Relaxed structures: P-3m1 SrZn2As2(0001) on R-3m Bi2Se3(0001)

1 cell of SrZn2As2(0001) on 1 of Bi2Se3(0001), with [1-210] along [1-210]; the film is strained by −1.3% and −1.3% in the plane and +0.9% along its normal. The learned potential PET-MAD placed the film on the substrate, for up to three pairs of terminations. DFT then relaxed up to 6 Å on each side of the interface, with the rest of the substrate held and the rest of the film rigid, and the same atoms of each slab alone.

The interface (8 As, 6 Bi, 9 Se, 4 Sr and 8 Zn atoms), relaxed in r2SCAN+rVV10:
35
Lattice="4.1476 0 0 -2.0738 3.5919 0 0 0 69.12" pbc="T T F"
Se 0.008 0.007 6.554
Bi 2.08 1.204 8.093
Se 0.005 2.398 10.029
Bi 0 0 11.948
Se 2.074 1.197 13.507
Se 0 2.395 16.254
Bi 0 0 17.813
Se 2.074 1.197 19.748
Bi 0 2.395 21.683
Se 0 0 23.242
Se 2.074 1.197 25.989
Bi 0 2.395 27.548
Se 2.07 3.59 29.498
Bi 2.066 1.195 31.384
Se -0.003 2.39 32.938
Zn -0.015 2.397 35.578
As 4.135 0 36.126
Sr 2.059 1.198 38.136
As -0.014 2.395 40.161
Zn 2.064 3.59 40.875
Zn -0.01 2.393 42.743
As 2.064 3.59 43.477
Sr 2.064 1.195 45.464
As -0.01 2.393 47.451
Zn 2.064 3.59 48.185
Zn -0.01 2.393 50.053
As 2.064 3.59 50.787
Sr 2.064 1.195 52.774
As -0.01 2.393 54.761
Zn 2.064 3.59 55.495
Zn -0.01 2.393 57.363
As 2.064 3.59 58.098
Sr 2.061 1.197 60.083
As -0.01 2.39 62.206
Zn 2.063 3.59 62.57

The strained slab of P-3m1 SrZn2As2(0001) alone (8 As, 4 Sr and 8 Zn atoms), relaxed in r2SCAN+rVV10:
20
Lattice="4.1476 0 0 -2.0738 3.5919 0 0 0 40.32" pbc="T T F"
Zn -0.018 2.397 6.71
As 4.128 0.002 7.078
Sr 2.056 1.199 9.203
As -0.016 2.395 11.188
Zn 4.134 0 11.915
Zn -0.014 2.395 13.782
As 4.133 0 14.517
Sr 2.06 1.198 16.504
As -0.014 2.395 18.491
Zn 4.134 0 19.225
Zn -0.014 2.395 21.093
As 4.133 0 21.827
Sr 2.06 1.198 23.814
As -0.014 2.395 25.801
Zn 4.134 0 26.535
Zn -0.014 2.395 28.403
As 4.133 0 29.137
Sr 2.057 1.199 31.123
As -0.015 2.392 33.246
Zn 4.133 0 33.61
